Relaxed point defects in NbO2 (I41/a)

Each is one defect in a periodic cell, named by the atoms that it adds and removes. Nearby atoms may have rearranged, and its site needn't be the most stable one. Unless it was free, the lattice is the bulk crystal's, which may come from another functional.

One interstitial Be atom (BeNb32O64), relaxed in r2SCAN with the lattice free:
97
Lattice="6.8957 -6.8943 2.9858 6.8938 6.8923 2.9856 6.8929 20.6789 14.9259" pbc="T T T"
O 1.717 0.176 1.505
Nb 5.037 5.145 2.828
O 6.697 -5.222 2.971
O 3.614 1.728 3.026
O 6.708 1.707 3.004
Nb 5.066 -1.718 3.125
Nb 8.624 -1.581 4.341
Nb 5.166 1.852 4.301
Nb 8.587 5.019 4.346
O 8.588 -3.626 4.496
O 8.631 0.352 4.505
O 8.577 3.073 4.47
O 5.173 3.791 4.479
O 5.16 6.534 4.478
Nb 8.476 8.612 5.786
O 10.028 5.128 5.932
O 10.017 -1.726 5.984
O 6.522 1.722 5.967
O 10.494 1.75 5.969
O 7.236 5.168 5.954
O 3.777 8.617 5.994
O 6.545 8.615 5.988
Nb 8.452 1.716 6.134
Nb 5.297 5.17 6.13
Nb 12.059 1.573 7.335
O 8.596 0.167 7.414
O 8.594 3.258 7.423
O 5.191 6.725 7.399
O 8.614 7.213 7.429
O 8.621 9.987 7.433
O 5.166 10.686 7.433
O 12.098 3.626 7.467
O 12.075 6.705 7.488
Nb 8.631 5.287 7.617
Nb 5.176 8.754 7.64
Nb 8.609 11.918 7.637
Nb 12.206 5.161 8.769
O 6.721 8.649 8.935
O 10.696 8.598 8.937
O 7.074 12.028 8.94
O 10.157 12.055 8.915
O 10.172 5.158 8.988
O 14.133 5.172 8.979
Nb 8.77 8.601 9.074
Nb 5.022 12.062 9.082
Nb 8.625 12.162 10.295
O 12.064 6.57 10.431
O 8.585 7.044 10.445
O 12.066 10.528 10.423
O 8.672 10.133 10.454
O 8.584 14.091 10.475
Nb 12.074 8.487 10.604
Nb 15.646 8.592 11.772
Nb 11.947 12.092 11.769
O 6.545 15.528 11.927
O 10.524 15.495 11.917
O 10.543 8.708 12.039
O 13.621 8.658 11.982
O 13.975 12.045 11.971
O 10.023 12.058 11.994
Nb 8.483 15.53 12.074
Nb 12.1 8.783 13.298
Nb 15.522 11.9 13.254
O 8.526 13.978 13.33
Nb 12.071 15.402 13.275
O 15.532 9.974 13.443
O 12.092 10.718 13.431
O 8.62 17.051 13.396
O 12.012 17.426 13.447
O 12.09 20.526 13.417
O 12.113 13.473 13.478
Nb 8.629 19.082 13.597
Nb 15.522 15.449 14.706
Nb 12.061 19.012 14.706
O 14.179 12.028 14.934
O 16.887 12.08 14.894
O 14.074 18.689 14.945
O 10.654 22.435 14.877
O 10.667 15.502 14.97
O 13.513 15.768 14.95
O 10.151 18.856 15.041
Nb 12.249 12.038 15.06
Be 13.792 17.231 15.669
O 12.174 13.58 16.338
O 15.51 14.109 16.37
O 15.254 16.949 16.39
O 12.334 17.513 16.39
O 12.082 20.348 16.356
O 12.105 24.291 16.361
Nb 12.008 15.501 16.633
Nb 15.577 18.957 16.636
Nb 12.044 22.277 16.579
Nb 15.638 22.399 17.755
O 17.093 18.939 17.926
O 13.99 19.004 17.896
O 13.969 25.82 17.935
Nb 15.618 15.508 18.061
